Relaxed structures: amorphous SiO2/HfO2 with an oxide layer of 50% Pr and 50% Ta

Each slab has the added oxide between SiO2 below and HfO2 above. Learned potentials melted, quenched and relaxed it. DFT then relaxed only its middle, for up to 12 steps.

A slab (Hf24O112Pr4Si24Ta4), relaxed in r2SCAN:
168
Lattice="10.5 0 0 0 10.5 0 0 0 29" pbc="T T F"
O 7.008 1.477 5.12
O 7.602 4.289 5.153
O 7.91 9.407 5.205
O 3.692 1.853 5.32
O 3.615 4.779 5.42
O 8.846 6.849 5.378
O 2.352 7.379 5.495
O 5.194 10.15 5.524
O 0.074 8.82 5.728
O 2.514 9.981 5.822
Si 6.789 10.482 5.764
Si 7.038 2.917 5.889
Si 9.007 8.393 5.931
Si 7.943 5.652 6.025
Si 3.836 0.393 6.074
Si 3.943 3.288 6.074
Si 2.973 6.073 6.243
Si 1.629 8.667 6.216
O 6.534 6.389 6.337
O 5.534 3.272 6.43
O 1.665 5.462 6.994
O 8.116 2.613 7.055
O 4.109 6.675 7.249
O 2.869 3.189 7.304
O 8.678 5.124 7.389
O 6.96 10.434 7.385
O 8.649 8.45 7.529
O 0.127 3.354 7.608
O 3.984 0.674 7.679
Si 5.672 6.67 7.668
Si 1.584 4.051 7.772
O 1.655 8.47 7.842
Si 9.042 3.619 7.903
Si 7.398 9.168 8.305
O 6.181 8.06 8.364
O 5.913 5.393 8.637
O 2.144 0.066 9.34
Si 3.7 0.517 9.254
Si 1.551 9.069 9.32
O 1.763 4.351 9.357
O 8.712 3.636 9.472
O 7.934 9.787 9.654
O 0.013 8.996 9.823
O 3.879 1.966 9.858
Si 5.569 5.266 10.247
O 4.678 10.077 10.175
O 2.365 8.273 10.467
O 9.189 1.437 10.649
O 4.22 6.077 10.693
O 5.328 3.762 10.754
Si 8.266 0.183 10.947
Si 9.124 3.054 10.932
Si 1.533 4.205 10.938
O 6.788 5.826 11.119
O 8.829 7.288 11.079
Si 4.151 2.752 11.219
O 6.312 8.385 11.236
Si 9.892 8.485 11.213
O 0.105 3.604 11.292
O 6.79 0.516 11.546
Si 5.602 9.829 11.501
O 2.685 3.299 11.622
O 1.821 5.621 11.69
Si 7.323 7.207 11.715
O 9.085 9.692 11.947
O 8.139 3.338 12.126
Si 3.337 6.067 12.065
Si 2.092 8.586 12.058
O 0.527 8.03 12.292
O 2.138 10.074 12.54
O 4.623 2.015 12.56
O 3.193 7.566 12.735
O 4.988 9.791 12.973
O 4.126 5.288 13.24
O 7.38 7.312 13.319
Pr 6.754 2.32 13.537
Pr 3.254 0.747 14.133
O 7.976 0.518 14.325
Pr 5.312 7.905 14.424
Pr 9.474 7.693 14.476
O 6.436 4.353 14.746
Hf 4.31 4.465 15.05
O 1.206 7.398 15.062
O 3.492 9.19 15.318
O 1.508 1.555 15.394
O 2.328 4.135 15.397
O 4.601 2.462 15.516
O 9.835 3.335 15.722
O 8.798 6.013 15.72
O 6.238 9.46 15.852
Ta 7.706 0.143 16.088
Hf 8.031 4.274 16.078
O 4.59 6.154 16.057
O 9.071 9.239 16.127
O 7.201 2.169 16.216
Ta 1.082 3.054 16.31
Ta 2.125 8.363 16.296
O 1.14 9.821 16.759
Hf 5.41 2.334 17.41
O 6.407 4.356 17.524
O 6.385 0.477 17.771
O 8.909 0.546 17.815
O 1.049 4.693 17.763
O 0.891 7.478 17.842
O 3.425 7.955 17.807
O 3.923 0.732 17.909
O 3.929 4.029 17.911
O 8.924 4.501 17.998
O 6.041 7.663 17.975
Hf 10.021 9.347 18.039
Hf 5.007 5.862 18.098
O 1.517 2.284 18.208
O 8.969 7.537 18.158
Hf 5.053 9.45 18.254
Ta 10.199 5.942 18.469
Hf 2.465 0.803 19.28
O 6.342 2.454 19.31
Hf 2.419 4.161 19.274
O 1.157 9.61 19.37
Hf 7.669 0.77 19.456
Hf 7.561 4.092 19.463
Hf 7.443 7.654 19.504
Hf 2.211 7.792 19.493
O 6.384 5.832 19.652
O 3.576 5.984 19.674
O 6.391 9.462 19.737
O 1.009 6.001 19.867
O 3.671 9.427 19.871
O 8.913 9.459 19.88
O 8.803 2.445 19.969
O 3.356 2.476 20.003
O 8.913 5.909 19.992
O 2.447 0.713 21.572
O 7.697 0.695 21.572
O 2.448 4.207 21.566
O 7.697 4.196 21.566
O 2.447 7.715 21.569
O 7.697 7.699 21.57
O 4.977 0.704 21.765
O 10.227 0.706 21.768
O 4.976 4.204 21.762
O 10.226 4.203 21.768
O 4.976 7.707 21.764
O 10.225 7.708 21.769
Hf 3.865 5.955 22.047
Hf 3.861 2.454 22.051
Hf 9.112 2.453 22.053
Hf 9.114 5.952 22.053
Hf 3.86 9.456 22.054
Hf 9.11 9.455 22.056
Hf 1.197 0.708 23.159
Hf 6.446 0.699 23.156
Hf 1.202 4.206 23.154
Hf 6.449 4.198 23.152
Hf 1.199 7.709 23.156
Hf 6.448 7.699 23.155
O 7.742 2.447 23.524
O 2.495 2.462 23.527
O 7.746 5.943 23.525
O 2.498 5.959 23.52
O 7.741 9.444 23.53
O 2.493 9.46 23.529
O 0.052 2.458 23.584
O 5.3 2.452 23.579
O 0.057 5.958 23.579
O 5.304 5.952 23.576
O 0.05 9.46 23.585
O 5.299 9.452 23.582

A slab (Hf24O112Pr4Si24Ta4), relaxed in r2SCAN:
168
Lattice="10.5 0 0 0 10.5 0 0 0 30" pbc="T T F"
O 9.705 2.914 5.438
O 0.666 5.363 5.356
O 2.442 7.147 5.725
O 4.953 0.424 5.796
O 10.183 0.298 5.865
O 7.594 1.298 5.876
O 0.193 8.203 5.962
O 2.316 9.972 5.963
Si 9.18 1.547 6.214
Si 10.303 4.247 6.171
O 4.221 5.457 6.204
Si 0.956 6.766 6.179
O 5.508 2.968 6.332
O 4.506 8.368 6.424
Si 0.749 9.684 6.428
Si 6.073 1.426 6.478
O 6.653 5.391 6.469
Si 3.874 9.891 6.499
O 9.153 5.271 6.63
Si 3.725 6.947 6.661
Si 5.353 4.503 6.849
O 0.578 3.699 7.493
Si 7.882 5.614 7.475
O 9.308 1.839 7.813
O 0.909 6.389 7.778
O 6.154 0.969 8.044
O 7.91 7.113 8.125
O 0.769 9.697 8.061
O 3.804 10.355 8.063
O 3.369 6.848 8.258
O 5.13 4.514 8.47
Si 10.492 2.656 8.588
O 7.689 4.542 8.696
Si 4.909 0.551 9.013
O 1.204 1.643 8.966
Si 2.011 6.292 8.964
Si 0.976 0.081 9.444
Si 6.311 4.826 9.547
O 4.348 1.965 9.593
O 2.206 4.835 9.684
Si 7.779 7.252 9.732
O 9.861 3.309 9.919
O 6.427 6.361 10.099
O 7.864 8.788 10.144
O 10.009 10.45 10.122
O 1.532 7.286 10.163
O 5.3 10.117 10.251
O 9.019 6.512 10.448
O 2.1 10.262 10.604
O 6.026 3.819 10.788
Si 4.793 2.723 10.927
Si 8.726 9.943 10.918
O 7.609 0.616 11.033
Si 2.35 4.486 11.287
Si 6.122 0.197 11.525
Si 9.979 3.401 11.527
O 3.57 3.49 11.585
O 1.012 3.786 11.844
Si 1.576 7.089 11.782
O 5.477 1.655 11.934
O 2.642 5.887 12.049
Si 9.176 6.177 12.022
O 8.951 4.553 12.128
O 9.475 2.106 12.313
Si 2.234 10.02 12.267
O 0.189 6.54 12.4
O 9.171 9.5 12.397
O 1.838 8.464 12.509
O 6.2 9.683 12.733
O 1.166 0.495 12.967
O 8.176 6.972 12.969
O 3.687 10.099 13.01
Pr 6.874 3.274 13.576
Ta 10.087 1.138 13.925
Ta 8.8 8.545 14.094
Ta 5.028 9.374 14.305
O 4.977 2.485 14.496
O 4.343 7.744 14.511
O 8.246 1.78 14.716
O 9.813 10.019 14.848
O 7.186 8.772 14.894
O 0.479 2.285 14.951
O 9.686 7.37 15.198
O 7.317 4.137 15.551
O 4.6 0.105 15.749
Si 4.497 1.831 15.88
O 1.433 4.795 16.191
O 2.262 7.817 16.312
O 2.94 1.984 16.372
Pr 7.396 6.687 16.522
Ta 7.801 2.502 16.597
Hf 0.691 6.534 16.588
O 5.32 5.532 16.767
O 5.66 8.265 16.755
Hf 1.06 2.865 16.874
O 5.711 2.112 16.968
O 9.476 3.202 16.992
Hf 4.09 7.178 16.977
O 7.994 0.747 17.345
O 9.394 5.959 17.343
Pr 2.223 10.112 17.512
O 0.406 1.033 17.652
Pr 5.782 10.138 18.326
O 7.476 3.478 18.431
O 3.821 8.609 18.434
O 1.285 6.46 18.499
O 7.889 8.804 18.487
O 0.42 8.928 18.485
O 3.886 3.596 18.628
Hf 5.647 4.637 18.587
Hf 9.406 10.287 18.595
O 0.759 3.86 18.678
Hf 9.369 4.639 18.896
O 4.168 6.134 18.95
O 7.044 6.103 18.939
O 3.561 0.77 19.002
Hf 2.407 4.888 19.384
O 8.89 0.985 19.997
O 9.483 6.365 20.031
O 5.926 1.194 20.086
Hf 7.775 7.634 20.145
Hf 4.102 2.228 20.187
Hf 0.623 7.663 20.155
Hf 7.56 2.345 20.322
Hf 3.847 7.721 20.287
O 5.756 3.751 20.548
O 5.82 8.508 20.484
O 9.014 3.767 20.648
O 9.385 8.864 20.639
O 2.302 6.351 20.734
O 2.286 8.914 20.666
O 2.515 3.496 20.758
O 0.56 2.432 22.348
O 4.063 2.43 22.343
O 7.561 2.434 22.343
O 0.568 7.683 22.33
O 4.063 7.681 22.341
O 7.562 7.683 22.334
O 0.568 4.958 22.532
O 4.065 4.957 22.533
O 7.566 4.961 22.531
O 0.566 10.213 22.527
O 4.067 10.209 22.539
O 7.564 10.211 22.534
Hf 2.316 3.842 22.826
Hf 5.816 3.844 22.822
Hf 9.314 3.846 22.827
Hf 2.315 9.095 22.819
Hf 5.816 9.095 22.824
Hf 9.315 9.098 22.812
Hf 0.564 1.177 23.928
Hf 4.066 1.181 23.928
Hf 7.565 1.182 23.927
Hf 0.568 6.434 23.916
Hf 4.067 6.428 23.923
Hf 7.566 6.433 23.919
O 2.312 0.032 24.347
O 9.317 0.034 24.344
O 2.315 2.474 24.302
O 5.813 2.475 24.297
O 9.309 2.478 24.304
O 2.318 5.284 24.348
O 5.816 5.282 24.347
O 9.317 5.289 24.346
O 2.31 7.726 24.293
O 5.819 7.723 24.296
O 9.316 7.729 24.283
O 5.818 0.032 24.355

A slab (Hf24O112Pr4Si24Ta4), relaxed in r2SCAN:
168
Lattice="10.5 0 0 0 10.5 0 0 0 30" pbc="T T F"
O 9.567 7.525 5.343
O 6.724 8.22 5.321
O 1.742 6.793 5.798
O 4.538 7.1 5.842
Si 8.147 7.855 6.111
Si 0.199 6.823 6.321
Si 5.357 8.448 6.26
O 7.968 3.675 6.491
O 10.166 5.298 6.571
Si 3.17 6.574 6.571
O 4.016 9.436 6.602
O 6.979 1.038 6.784
O 5.403 3.307 6.771
O 3.407 5.007 6.822
O 8.493 9.266 6.893
O 7.877 6.436 6.955
Si 6.842 2.643 7.119
Si 8.683 5.002 7.177
O 6.141 8.973 7.617
Si 7.304 10.127 7.604
Si 4.506 4.257 7.738
O 0.11 7.643 7.723
O 3.148 7.397 7.975
Si 3.329 9.028 8.05
O 1.824 9.548 8.3
O 6.963 2.756 8.729
O 3.683 3.305 8.749
O 5.345 5.358 8.651
O 8.854 4.557 8.75
Si 0.592 8.653 8.887
O 7.638 0.006 9.131
O 9.391 1.949 9.377
O 4.172 9.455 9.366
O 10.077 9.801 9.37
Si 8.281 3.232 9.584
Si 9.002 0.423 9.839
Si 5.413 5.749 10.24
O 1.219 7.958 10.204
Si 3.758 3.216 10.365
O 4.637 7.15 10.531
O 9.485 6.788 10.575
O 2.144 3.069 10.716
Si 4.776 8.735 10.741
O 6.909 6.066 10.754
O 4.387 1.833 10.88
O 1.244 5.384 10.863
O 4.627 4.492 10.958
O 6.236 9.351 10.979
Pr 2.391 0.536 11.072
O 7.751 3.347 11.057
Si 0.525 6.788 11.123
O 8.622 0.07 11.386
Si 8.213 6.585 11.575
Si 1.29 4.027 11.788
O 3.889 9.224 12.045
Si 7.499 9.523 11.987
O 10.246 3.559 12.058
O 8.013 8.045 12.265
Pr 6.204 2.28 12.635
O 8.672 5.608 12.732
O 0.645 7.15 12.659
O 2.034 1.415 12.853
O 2.108 4.157 13.127
Si 9.151 4.125 13.169
O 6.96 10.316 13.301
O 7.847 3.398 13.756
Si 4.016 8.853 13.752
O 4.514 2.784 13.893
O 5.267 7.856 14.023
O 2.687 8.001 14.038
Si 1.116 7.65 14.135
O 0.34 9.032 14.34
O 8.975 1.133 14.407
Hf 2.671 2.607 14.377
O 10.043 4.256 14.547
O 4.217 10.207 14.577
Si 7.67 0.206 14.772
O 1.488 0.945 15.19
O 0.81 6.492 15.223
O 6.602 1.167 15.504
Ta 10.269 10.482 15.476
Si 0.562 4.938 15.648
O 8.431 9.562 15.575
O 1.937 4.091 15.769
Ta 5.653 7.35 15.906
O 7.051 6.293 15.966
Pr 8.377 3.057 16.178
Hf 4.802 0.406 16.458
O 3.511 2.12 16.497
O 4.24 6.371 16.535
O 10.167 1.649 16.689
O 5.958 9.118 16.745
O 10.182 4.646 16.989
O 0.308 9.784 17.11
Hf 1.67 1.285 17.203
O 3.143 10.15 17.251
O 6.405 3.615 17.477
Pr 3.532 4.403 17.742
O 1.418 2.958 18.447
O 5.392 0.597 18.525
O 8.755 3.116 18.725
O 1.486 5.491 18.736
O 8.576 8.314 18.723
O 8.523 0.308 18.766
O 8.6 5.517 18.845
O 5.372 5.459 18.915
O 1.581 8.321 18.877
Ta 10.433 4.319 19.016
O 4.972 8.42 18.953
Hf 6.85 9.434 18.982
O 1.548 0.436 19.089
Ta 7.005 4.375 19.066
Hf 10.264 9.448 19.12
Hf 3.212 9.421 19.19
O 3.617 2.767 19.855
Hf 8.666 1.612 20.24
Hf 5.16 1.564 20.303
O 6.761 2.848 20.256
Hf 1.646 6.826 20.313
Hf 8.567 6.958 20.32
Hf 1.817 1.934 20.354
Hf 5.014 6.876 20.36
O 10.485 2.869 20.451
O 6.838 8.04 20.505
O 10.32 7.977 20.575
O 6.843 0.252 20.72
O 10.357 5.428 20.683
O 3.284 8.035 20.704
O 10.182 0.246 20.766
O 3.462 0.323 20.751
O 6.936 5.507 20.815
O 3.346 5.561 20.773
O 1.607 1.417 22.427
O 5.119 1.418 22.424
O 8.612 1.424 22.424
O 1.616 6.666 22.419
O 5.111 6.669 22.422
O 8.611 6.672 22.419
O 1.613 4.137 22.616
O 5.112 4.139 22.612
O 8.612 4.144 22.619
O 1.61 9.389 22.617
O 5.112 9.391 22.621
O 8.611 9.394 22.616
Hf 3.361 0.003 22.907
Hf 6.862 0.009 22.909
Hf 10.361 0.009 22.908
Hf 3.362 5.255 22.903
Hf 6.861 5.258 22.902
Hf 10.364 5.256 22.902
Hf 1.611 2.67 24.01
Hf 5.113 2.672 24.006
Hf 8.612 2.671 24.011
Hf 1.611 7.917 24.005
Hf 5.111 7.918 24.008
Hf 8.611 7.922 24.004
O 3.364 1.375 24.377
O 6.866 1.377 24.385
O 10.359 1.376 24.385
O 3.363 3.817 24.433
O 6.859 3.82 24.431
O 10.363 3.819 24.434
O 3.362 6.623 24.378
O 6.861 6.626 24.377
O 10.364 6.625 24.374
O 3.358 9.065 24.436
O 6.862 9.067 24.434
O 10.36 9.066 24.433

A slab (Hf24O112Pr4Si24Ta4), relaxed in r2SCAN:
168
Lattice="10.5 0 0 0 10.5 0 0 0 30" pbc="T T F"
O 8.241 4.316 5.361
O 5.349 4.508 5.494
O 0.232 5.026 5.48
O 10.277 2.437 5.883
O 2.716 5.594 5.894
O 0.695 7.567 5.951
Si 9.689 3.949 6.067
O 0.072 10.287 6.129
Si 6.854 4.629 6.176
O 8.18 1.117 6.323
Si 1.188 6.043 6.298
O 2.595 9.152 6.31
Si 3.985 4.705 6.419
O 5.634 1.477 6.543
Si 0.996 9.025 6.617
Si 9.772 1.103 6.681
O 3.477 3.138 6.658
O 6.851 6.189 6.686
O 5.046 8.304 7.122
Si 7.044 1.832 7.238
O 6.988 3.467 7.327
Si 4.295 1.884 7.355
Si 3.743 9.258 7.459
Si 5.669 6.847 7.625
O 3.729 0.395 7.672
O 9.613 4.097 7.694
O 4.532 5.652 7.67
O 0.929 5.877 7.909
O 0.747 9.041 8.228
O 9.845 1.242 8.332
O 7.288 1.22 8.734
O 4.702 2.615 8.739
Si 10.188 5.199 8.732
O 3.22 8.6 8.852
O 8.946 6.193 9.017
O 6.398 7.083 9.05
Si 8.723 1.436 9.512
Si 1.74 9.055 9.483
O 2.967 4.497 9.884
Si 7.699 6.55 9.948
O 1.771 0.083 9.953
O 8.736 2.953 10.043
Si 3.98 3.281 10.073
O 0.39 4.744 10.111
O 3.189 2.008 10.637
O 1.086 8.219 10.65
O 8.587 0.456 10.791
O 8.109 7.835 10.804
O 7.673 5.199 10.907
Si 1.778 4.851 10.964
O 5.093 3.557 11.202
Si 2.275 0.816 11.291
Pr 5.384 0.846 11.371
Si 8.373 3.795 11.391
O 2.117 6.232 11.675
O 0.951 1.432 11.989
Si 1.126 7.455 12.091
O 3.415 10.479 12.053
O 7.237 3.022 12.242
O 1.757 3.808 12.197
O 9.705 3.688 12.304
O 10.123 6.836 12.312
Si 8.721 7.673 12.328
Si 8.449 0.045 12.389
Si 0.551 2.855 12.715
O 9.22 9.181 12.673
Si 5.751 3.519 12.784
O 6.872 10.379 12.778
O 7.493 7.076 13.118
O 9.1 1.166 13.327
O 5.192 2.088 13.346
O 1.689 8.304 13.294
O 5.702 4.794 13.691
O 0.543 2.572 14.306
Pr 6.566 6.579 15.016
Pr 5.949 0.479 15.086
Ta 9.758 1.365 15.13
O 8.951 7.646 15.182
O 0.188 10.208 15.347
Pr 2.155 8.874 15.374
O 8.446 2.764 15.524
O 3.354 0.44 15.567
O 8.244 0.045 15.692
O 2.512 6.478 15.668
O 2.875 3.17 16.044
O 5.675 8.804 16.136
Ta 9.247 8.949 16.331
Si 3.375 1.695 16.589
Ta 2.893 5.003 16.622
O 4.76 5.247 16.613
O 7.6 5.357 16.815
O 5.023 1.815 16.855
O 10.42 1.937 17.026
Hf 9.044 3.922 16.958
O 0.476 4.853 17.094
O 0.511 8.447 17.114
O 7.987 8.284 17.58
O 2.479 1.429 17.974
Hf 6.135 8.845 18.121
Hf 6.103 5.06 18.18
O 7.371 3.24 18.264
O 7.236 0.213 18.373
O 2.763 5.235 18.551
O 9.877 10.407 18.594
O 5.311 6.984 18.665
O 4.832 10.382 18.673
Ta 0.56 1.611 18.823
Hf 5.882 1.67 18.799
O 4.91 3.542 18.819
O 9.785 3.498 18.832
O 9.845 6.839 18.831
O 2.737 8.685 18.863
Hf 0.617 5.218 19.081
Hf 0.694 8.603 19.09
O 1.534 3.21 19.71
O 1.422 0.144 19.876
O 7.304 5.32 19.89
O 1.547 6.85 20.021
Hf 3.557 7.029 19.989
Hf 3.393 10.307 20.043
O 7.269 8.672 20.061
Hf 8.399 10.455 20.059
Hf 3.441 3.541 20.157
Hf 8.336 3.454 20.215
Hf 8.442 7.019 20.217
O 7.184 1.74 20.43
O 4.317 1.699 20.518
O 9.775 1.686 20.518
O 9.75 5.137 20.733
O 4.315 5.255 20.717
O 4.406 8.694 20.745
O 9.781 8.737 20.667
O 3.291 3.464 22.31
O 8.54 3.458 22.311
O 3.29 6.96 22.31
O 8.539 6.962 22.31
O 3.289 10.458 22.309
O 8.539 10.461 22.311
O 0.57 3.459 22.506
O 5.819 3.459 22.508
O 0.568 6.955 22.507
O 5.818 6.961 22.506
O 0.566 10.458 22.507
O 5.819 10.46 22.507
Hf 4.707 1.709 22.791
Hf 9.955 1.709 22.793
Hf 4.705 5.21 22.794
Hf 9.955 5.207 22.794
Hf 4.705 8.711 22.792
Hf 9.954 8.707 22.793
Hf 2.043 3.459 23.897
Hf 7.292 3.459 23.897
Hf 2.042 6.956 23.897
Hf 7.291 6.96 23.896
Hf 2.041 10.457 23.894
Hf 7.293 10.459 23.898
O 0.897 1.709 24.32
O 3.339 1.711 24.262
O 6.147 1.709 24.322
O 8.589 1.712 24.268
O 0.895 5.207 24.323
O 3.338 5.212 24.269
O 6.145 5.211 24.321
O 8.586 5.21 24.265
O 0.898 8.707 24.317
O 3.339 8.709 24.267
O 6.148 8.712 24.32
O 8.59 8.71 24.269

A slab (Hf24O112Pr4Si24Ta4), relaxed in r2SCAN:
168
Lattice="10.5 0 0 0 10.5 0 0 0 30" pbc="T T F"
O 6.974 1.133 5.383
O 1.548 0.157 5.608
O 4.211 0.313 5.564
O 9.504 0.503 5.574
O 8.792 3.213 5.573
Si 8.408 1.641 5.972
O 10.424 8.464 6.101
Si 5.689 0.572 6.234
O 9.564 5.928 6.222
Si 2.854 0.858 6.28
Si 0.152 10.073 6.267
O 3.076 2.492 6.355
Si 8.686 4.574 6.519
O 7.142 5.053 6.5
O 6.045 9.573 6.729
Si 9.586 7.378 6.999
O 4.683 4.481 7.117
O 8.088 7.968 7.098
O 5.433 1.809 7.271
Si 4.251 2.934 7.417
O 8.391 1.663 7.607
Si 5.97 5.375 7.564
O 5.741 6.997 7.643
Si 6.633 8.383 7.641
O 2.651 0.529 7.89
O 0.504 2.255 7.945
O 0.215 10.229 7.903
O 9.149 4.119 8.012
Si 9.465 2.589 8.409
Si 1.196 0.878 8.524
O 10.138 7.206 8.532
O 3.826 2.789 8.956
O 6.43 4.784 9
O 6.766 9.087 9.083
O 7.848 6.702 9.733
Si 9.263 7.39 9.863
O 9.269 2.232 9.992
O 1.23 0.913 10.136
Si 6.835 5.56 10.374
Si 4.051 3.033 10.507
Si 6.242 9.582 10.523
O 6.214 0.697 10.595
O 4.754 8.986 10.634
O 3.354 4.447 10.865
O 5.481 6.1 11.043
O 3.524 1.632 11.094
O 5.545 3.12 11.127
O 9.777 8.071 11.123
O 3.101 7.052 11.35
Si 2.24 0.707 11.392
O 7.772 4.949 11.537
O 2.462 9.617 11.517
Si 9.19 1.787 11.583
Si 3.998 5.731 11.624
O 7.218 9.043 11.63
Si 3.647 8.539 11.701
Si 6.222 1.784 11.8
O 9.469 0.271 12.069
O 7.729 2.195 12.171
O 10.267 2.72 12.395
O 1.984 1.225 12.903
Ta 8.686 8.854 12.923
O 5.404 1.304 13.117
Si 8.014 5.455 13.075
O 4.057 5.413 13.202
O 8.036 7.042 13.236
O 4.284 8.527 13.197
O 1.432 4.602 13.412
Si 0.07 3.763 13.604
O 9.396 4.863 13.628
O 10.385 8.734 13.629
O 6.892 4.796 14.068
Hf 3.752 1.244 14.182
Pr 0.344 0.312 14.255
O 7.953 9.791 14.354
Ta 2.785 5.286 14.632
O 3.154 3.074 14.729
Si 3.622 8.531 14.716
O 2.829 9.963 14.695
O 2.675 7.188 14.81
O 0.045 2.916 15.017
Ta 7.129 4.493 15.922
O 4.755 8.437 15.873
O 4.493 1.223 16.041
O 1.298 5.048 16.031
O 4.015 5.065 16.103
Pr 6.684 9.789 16.387
O 5.938 3.279 16.527
O 0.553 10.407 16.452
O 8.832 4.19 16.614
Hf 3.877 3.057 16.656
O 6.791 6.051 16.795
Ta 0.282 3.776 16.882
O 8.567 0.905 17.038
O 8.788 8.863 17.04
O 1.758 2.584 17.236
Si 9.682 10.193 17.2
Pr 4.691 6.755 17.892
O 0.147 5.142 18.416
Pr 8.521 6.816 18.38
O 6.537 8.091 18.555
O 6.555 0.193 18.669
O 10.117 2.656 18.665
O 3.828 2.912 18.679
O 2.966 5.37 18.673
O 10.169 0.079 18.765
O 2.956 8.054 18.768
O 3.273 0.38 18.884
O 10.465 7.898 18.884
Hf 1.455 1.278 19.014
O 6.751 2.691 19.008
Hf 8.336 1.403 19.105
Hf 1.516 6.65 19.269
Hf 5.038 1.371 19.357
O 5.224 5.165 19.946
O 8.461 5.088 20.039
Hf 10.242 4.024 20.267
Hf 3.36 4.176 20.252
Hf 6.628 9.13 20.306
Hf 6.774 4.069 20.442
Hf 10.153 9.201 20.396
Hf 3.236 9.277 20.359
O 1.592 2.651 20.494
O 1.399 10.393 20.512
O 8.38 10.416 20.458
O 1.434 5.185 20.701
O 8.428 7.912 20.721
O 4.998 10.453 20.729
O 8.624 2.641 20.823
O 4.932 7.963 20.811
O 4.967 2.727 20.897
O 1.517 7.901 20.895
O 3.235 3.81 22.471
O 6.746 3.808 22.474
O 10.242 3.81 22.474
O 3.238 9.058 22.466
O 6.746 9.058 22.468
O 10.241 9.059 22.467
O 3.237 1.281 22.666
O 6.743 1.28 22.663
O 10.239 1.282 22.669
O 3.241 6.53 22.667
O 6.739 6.528 22.663
O 10.238 6.529 22.667
Hf 1.488 7.644 22.948
Hf 8.49 7.646 22.949
Hf 1.488 2.397 22.958
Hf 4.99 2.395 22.95
Hf 8.491 2.399 22.956
Hf 4.991 7.645 22.951
Hf 3.238 5.058 24.058
Hf 6.739 5.061 24.057
Hf 10.239 5.059 24.06
Hf 3.238 10.306 24.053
Hf 6.741 10.309 24.053
Hf 10.239 10.306 24.054
O 1.491 3.763 24.434
O 4.986 3.764 24.422
O 8.494 3.764 24.432
O 1.492 9.009 24.423
O 4.99 9.013 24.422
O 8.492 9.013 24.424
O 1.488 0.952 24.484
O 4.99 0.954 24.476
O 8.489 0.956 24.483
O 1.488 6.206 24.481
O 4.991 6.206 24.484
O 8.485 6.207 24.481
